Relaxed point defects in Sc2MgO (R-3m)

Each is one defect in a periodic cell, named by the atoms that it adds and removes. Nearby atoms may have rearranged, and its site needn't be the most stable one. Unless it was free, the lattice is the bulk crystal's, which may come from another functional.

One interstitial N atom (Mg16NO16Sc32), relaxed in r2SCAN with the lattice free:
65
Lattice="-6.4615 -3.7306 -7.6786 -0.0101 -7.4636 7.6883 -6.4687 3.7231 7.6883" pbc="T T T"
Sc -6.412 -5.548 -5.054
Sc -8.01 -2.781 -5.054
Sc -4.774 -2.758 -5.059
N -8.034 -4.64 -3.875
Sc -6.384 -3.687 -2.649
Mg -8.004 -8.409 0.024
Mg -6.357 -5.551 0.041
Mg -4.794 -2.769 -0.017
Mg -11.283 -2.729 0.024
Mg -7.985 -2.732 0.041
Mg -9.63 -5.561 0.244
Sc -3.155 -1.823 2.547
Sc -6.417 -7.423 2.639
Sc -3.173 -7.426 2.625
Sc -4.783 -4.647 2.633
Sc -1.567 -4.642 2.63
Sc -9.636 -1.848 2.639
Sc -6.415 -1.821 2.633
Sc -8.016 0.963 2.625
Sc -4.803 0.962 2.63
Sc -9.643 -7.446 2.658
Sc -11.268 -4.63 2.658
Sc -8.007 -4.624 2.664
O -6.419 -9.296 3.847
O -4.804 -6.496 3.844
O -3.172 -3.649 3.804
O -11.259 -0.913 3.847
O -8.027 -0.915 3.844
O -4.745 -0.925 3.804
O -9.635 -9.319 3.859
O -11.262 -6.503 3.853
O -8.017 -6.511 3.855
O -12.887 -3.686 3.859
O -9.646 -3.69 3.855
O -6.385 -3.688 3.858
Sc -4.787 -8.359 5.042
Sc -3.176 -5.593 5.028
Sc -9.632 0.032 5.042
Sc -6.431 0.044 5.028
Sc -8.029 -8.375 5.067
Sc -9.637 -5.565 5.062
Sc -6.396 -5.553 5.067
Sc -11.266 -2.768 5.067
Sc -8.006 -2.764 5.067
Sc -4.777 -2.76 5.102
Sc -1.589 -2.714 5.082
Sc -3.144 -0.021 5.082
O -3.202 -1.85 5.995
Mg -3.178 -7.417 7.647
Mg -8.012 0.954 7.647
Mg -12.872 -7.433 7.677
Mg -9.64 -7.431 7.698
Mg -6.405 -7.437 7.69
Mg -4.803 -4.685 7.712
Mg -11.254 -4.635 7.698
Mg -8.023 -4.634 7.695
Mg -9.642 -1.83 7.69
Mg -6.458 -1.819 7.712
Sc -6.399 -3.696 10.318
O -9.648 -5.572 11.51
O -6.397 -5.559 11.53
O -8.011 -2.762 11.53
Sc -8.028 -4.636 12.724
Sc -4.785 -4.648 12.744
Sc -6.417 -1.822 12.744
